Relaxed structures: F-43m CdTe(111)B on Pnma SnSe(100)

4 cells of CdTe(111)B on 4 of SnSe(100), with [1-10] along [001]; the film is strained by +2.9% and −0.2% in the plane and −1.1% along its normal. The learned potential PET-MAD placed the film on the substrate, for up to three pairs of terminations. DFT then relaxed up to 6 Å on each side of the interface, with the rest of the substrate held and the rest of the film rigid, and the same atoms of each slab alone.

The interface (24 Cd, 32 Se, 32 Sn and 24 Te atoms), relaxed in r2SCAN+rVV10:
112
Lattice="0 9.2161 0 -8.2244 -4.6081 0 0 0 60.48" pbc="T T F"
Sn -5.156 -0.482 7.621
Sn -1.044 -0.482 7.621
Sn -5.156 4.126 7.621
Sn -1.044 4.126 7.621
Se -7.212 -2.338 7.926
Se -7.212 2.27 7.926
Se -3.1 2.27 7.926
Se -3.1 6.878 7.926
Se -5.158 -0.033 10.323
Se -1.046 -0.033 10.323
Se -5.158 4.575 10.323
Se -1.046 4.575 10.323
Sn -7.215 -2.798 10.626
Sn -7.215 1.81 10.626
Sn -3.103 1.81 10.626
Sn -3.103 6.418 10.626
Sn -5.14 -1.739 13.385
Sn -5.14 2.869 13.385
Sn -1.028 2.869 13.385
Sn -1.028 7.477 13.385
Se -7.196 0.089 13.721
Se -3.084 0.089 13.721
Se -7.196 4.697 13.721
Se -3.084 4.697 13.721
Se -5.14 -2.216 16.11
Se -5.14 2.393 16.11
Se -1.028 2.393 16.11
Se -1.028 7.001 16.11
Sn -7.196 0.565 16.445
Sn -3.084 0.565 16.445
Sn -7.196 5.173 16.445
Sn -3.084 5.173 16.445
Sn -5.14 -0.565 19.128
Sn -1.028 -0.565 19.128
Sn -5.14 4.043 19.128
Sn -1.028 4.043 19.128
Se -7.196 -2.393 19.463
Se -7.196 2.215 19.463
Se -3.084 2.216 19.463
Se -3.084 6.824 19.463
Se -5.14 -0.089 21.853
Se -1.028 -0.089 21.853
Se -5.14 4.52 21.853
Se -1.028 4.519 21.853
Sn -7.196 -2.869 22.188
Sn -7.196 1.739 22.188
Sn -3.084 1.739 22.188
Sn -3.084 6.347 22.188
Sn -5.118 -1.795 24.909
Sn -1.028 2.821 24.905
Sn -5.123 2.828 24.954
Sn -1.014 7.42 24.975
Se -7.184 0.053 25.064
Se -3.067 0.054 25.233
Se -3.068 4.672 25.239
Se -7.182 4.664 25.303
Se -5.132 -2.215 27.639
Se -5.126 2.349 27.649
Se -1.004 2.4 27.639
Se -1.003 6.946 27.675
Sn -7.177 0.441 27.769
Sn -3.06 0.525 27.92
Sn -3.075 5.118 27.94
Sn -7.182 5.173 27.967
Te -3.284 2.288 31.148
Te -3.264 7.039 31.136
Te -7.28 0.025 31.262
Cd -4.603 0.054 32.329
Cd -0.858 6.428 32.35
Cd -0.868 2.854 32.36
Cd -3.992 4.672 32.359
Te -4.64 0.024 35.146
Te -0.527 2.308 35.109
Te -4.657 4.633 35.098
Te -0.526 6.957 35.105
Cd -6.037 -2.262 36.001
Cd -1.955 0.025 36.009
Cd -6.038 2.313 36.001
Cd -1.928 4.636 36.014
Te -6.08 -2.289 38.833
Te -1.968 0.015 38.833
Te -6.08 2.319 38.833
Te -1.968 4.623 38.833
Cd -7.481 0.014 39.729
Cd -3.369 2.318 39.729
Cd -7.481 4.622 39.729
Cd -3.369 6.926 39.729
Te -7.451 0.015 42.56
Te -3.338 2.319 42.56
Te -7.451 4.623 42.56
Te -3.338 6.927 42.56
Cd -4.74 0.014 43.457
Cd -0.628 2.318 43.457
Cd -4.74 4.622 43.457
Cd -0.628 6.926 43.457
Te -4.709 0.015 46.288
Te -0.597 2.319 46.288
Te -4.709 4.623 46.288
Te -0.597 6.927 46.288
Cd -6.111 -2.29 47.184
Cd -1.998 0.014 47.184
Cd -6.111 2.318 47.184
Cd -1.998 4.622 47.184
Te -6.142 -2.293 49.959
Te -2.009 0 49.961
Te -2.008 4.63 49.961
Cd -3.445 6.921 50.111
Te -6.125 2.316 50.543
Cd -7.634 -0.183 51.209
Cd -3.144 2.312 51.184
Cd -7.636 4.805 51.209
Te -0.65 2.308 52.873

The strained slab of F-43m CdTe(111)B alone (24 Cd and 24 Te atoms), relaxed in r2SCAN+rVV10:
48
Lattice="0 9.2161 0 -8.2244 -4.6081 0 0 0 35.84" pbc="T T F"
Te -7.273 0.018 7.085
Te -3.254 2.246 7.061
Te -3.247 7.006 7.061
Cd -4.623 0.019 8.224
Cd -0.831 2.859 8.256
Cd -3.953 4.628 8.267
Cd -0.827 6.396 8.258
Te -4.64 0.017 11.045
Te -0.52 2.306 11.008
Te -4.653 4.625 10.999
Te -0.52 6.947 11.01
Cd -6.031 -2.268 11.907
Cd -1.954 0.021 11.908
Cd -6.031 2.305 11.908
Cd -1.928 4.629 11.921
Te -6.068 -2.291 14.74
Te -1.956 0.014 14.74
Te -6.068 2.318 14.74
Te -1.956 4.622 14.74
Cd -7.47 0.013 15.636
Cd -3.357 2.317 15.636
Cd -7.47 4.621 15.636
Cd -3.357 6.925 15.636
Te -7.439 0.014 18.467
Te -3.327 2.318 18.467
Te -7.439 4.622 18.467
Te -3.327 6.926 18.467
Cd -4.728 0.013 19.364
Cd -0.616 2.317 19.364
Cd -4.728 4.621 19.364
Cd -0.616 6.925 19.364
Te -4.697 0.014 22.195
Te -0.585 2.318 22.195
Te -4.697 4.622 22.195
Te -0.585 6.926 22.195
Cd -6.099 -2.291 23.091
Cd -1.987 0.013 23.091
Cd -6.099 2.317 23.091
Cd -1.987 4.621 23.091
Te -6.13 -2.295 25.867
Te -1.997 -0.002 25.868
Te -1.996 4.628 25.868
Cd -3.433 6.919 26.018
Te -6.114 2.314 26.45
Cd -7.622 -0.185 27.116
Cd -3.133 2.31 27.091
Cd -7.624 4.803 27.116
Te -0.638 2.306 28.78
